Relaxed crystal structures

Mn3CoSi6 (P-4c2), relaxed in r2SCAN:
{"group": "P-4c2", "cell": {"a": 5.317, "c": 8.547}, "sites": [["Co", "2b", 0.5, 0.5, 0.25], ["Mn", "2c", 0, 0, 0], ["Mn", "4i", 0, 0.5, 0.1273], ["Si", "4e", 0.1703, 0.1703, 0.25], ["Si", "8j", 0.3553, 0.2022, 0.5955]]}
